Relaxed structures from a DFT study of these cases:
- MoCl5 adsorbed on a full inhibitor layer of thiophene (bound by thiophene → C4H4S*; 2.7 per nm²) on bare W(110)
- the reaction MoCl5 → MoCl4* + Cl* at a full inhibitor layer of thiophene (bound by thiophene → C4H4S*; 2.7 per nm²) on bare W(110)
- MoCl5 adsorbed on a full inhibitor layer of thiophene (bound by thiophene → C4H4S*; 2.7 per nm²), less one molecule per cell, on bare W(110)
- the reaction MoCl5 → MoCl4* + Cl* at a full inhibitor layer of thiophene (bound by thiophene → C4H4S*; 2.7 per nm²), less one molecule per cell, on bare W(110)

They can include metastable forms and reference structures, such as a clean host or a free molecule. Learned potentials proposed many of the starting structures, and made any amorphous part.

A slab (C12Cl5H12MoS3W84, net moment 0.9 μB), relaxed in r2SCAN+rVV10 with the first 42 atoms held:
117
Lattice="12.9382 0 0 -5.9863 11.47 0 0 0 25" pbc="T T F"
W 3.862 0.273 6
W 11.586 0.819 6
W 6.373 1.365 6
W 1.159 1.912 6
W 8.883 2.458 6
W 3.669 3.004 6
W -1.545 3.55 6
W 6.179 4.096 6
W 0.965 4.643 6
W 8.69 5.189 6
W 3.476 5.735 6
W -1.738 6.281 6
W 5.986 6.827 6
W 0.772 7.374 6
W 8.497 7.92 6
W 3.283 8.466 6
W -1.931 9.012 6
W 5.793 9.558 6
W 0.579 10.104 6
W -4.635 10.651 6
W 3.09 11.197 6
W 0 0 8.235
W 7.724 0.546 8.235
W 2.51 1.092 8.235
W 10.235 1.639 8.235
W 5.021 2.185 8.235
W -0.193 2.731 8.235
W 7.531 3.277 8.235
W 2.317 3.823 8.235
W 10.042 4.37 8.235
W 4.828 4.916 8.235
W -0.386 5.462 8.235
W 7.338 6.008 8.235
W 2.124 6.554 8.235
W -3.09 7.101 8.235
W 4.635 7.647 8.235
W -0.579 8.193 8.235
W 7.145 8.739 8.235
W 1.931 9.285 8.235
W -3.283 9.832 8.235
W 4.441 10.378 8.235
W -0.772 10.924 8.235
W 1.166 1.915 10.44
W 3.465 5.75 10.444
W 3.851 0.251 10.472
W 11.58 0.795 10.479
W 6.385 1.376 10.46
W 8.908 2.462 10.457
W 3.665 3.021 10.47
W -1.522 3.577 10.465
W 6.185 4.103 10.452
W 0.965 4.635 10.469
W 8.683 5.191 10.479
W -1.745 6.28 10.483
W 5.988 6.802 10.464
W 0.757 7.365 10.484
W 8.49 7.93 10.5
W 3.296 8.496 10.459
W -1.937 9.009 10.5
W 5.79 9.551 10.471
W 0.584 10.119 10.452
W -4.626 10.648 10.495
W 3.086 11.195 10.476
W 10.309 1.618 12.588
W 5.03 2.241 12.623
W 7.572 3.241 12.65
W 2.092 6.592 12.574
W 7.093 8.633 12.642
W -0.728 11.009 12.633
W 7.777 0.559 12.685
W 2.566 1.183 12.662
W -0.17 2.697 12.655
W 2.28 3.859 12.663
W 10.022 4.346 12.702
W 4.76 4.926 12.665
W 7.265 5.894 12.736
W -3.144 7.036 12.708
W 4.632 7.6 12.656
W -0.608 8.262 12.669
W 1.913 9.288 12.676
W -5.91 11.459 12.65
W -0.353 5.533 12.791
W 4.559 10.385 12.812
W -3.32 9.851 12.882
C -4.198 11.317 14.206
C 0.42 4.09 14.265
C 5.228 8.956 14.322
C 2.944 7.911 14.52
S 2.843 10.688 14.544
C 11.108 2.999 14.567
S -2.016 5.804 14.565
Cl -4.287 8.392 14.6
S -1.512 9.667 14.569
H -5.243 11.216 14.648
C -0.389 3.036 14.82
Mo 5.981 3.778 14.813
C 10.204 4.146 14.791
H 1.346 4.226 14.833
C 4.387 7.905 14.818
C 2.075 9.075 14.78
C -0.964 11.398 14.754
C 2.547 0.843 14.901
C 3.972 0.948 14.871
Cl 7.76 2.136 14.919
H 10.646 2.065 14.936
H 2.438 6.993 14.874
H 6.145 9.075 14.904
Cl 3.693 4.641 14.971
Cl 7.201 5.808 15.258
H 5.842 0.031 15.461
H 2.036 1.592 15.5
H 4.315 1.802 15.454
H 0.009 2.357 15.57
H 9.469 4.114 15.586
H 4.755 7.199 15.555
H 1.338 9.035 15.575
Cl 5.632 3.148 17.095
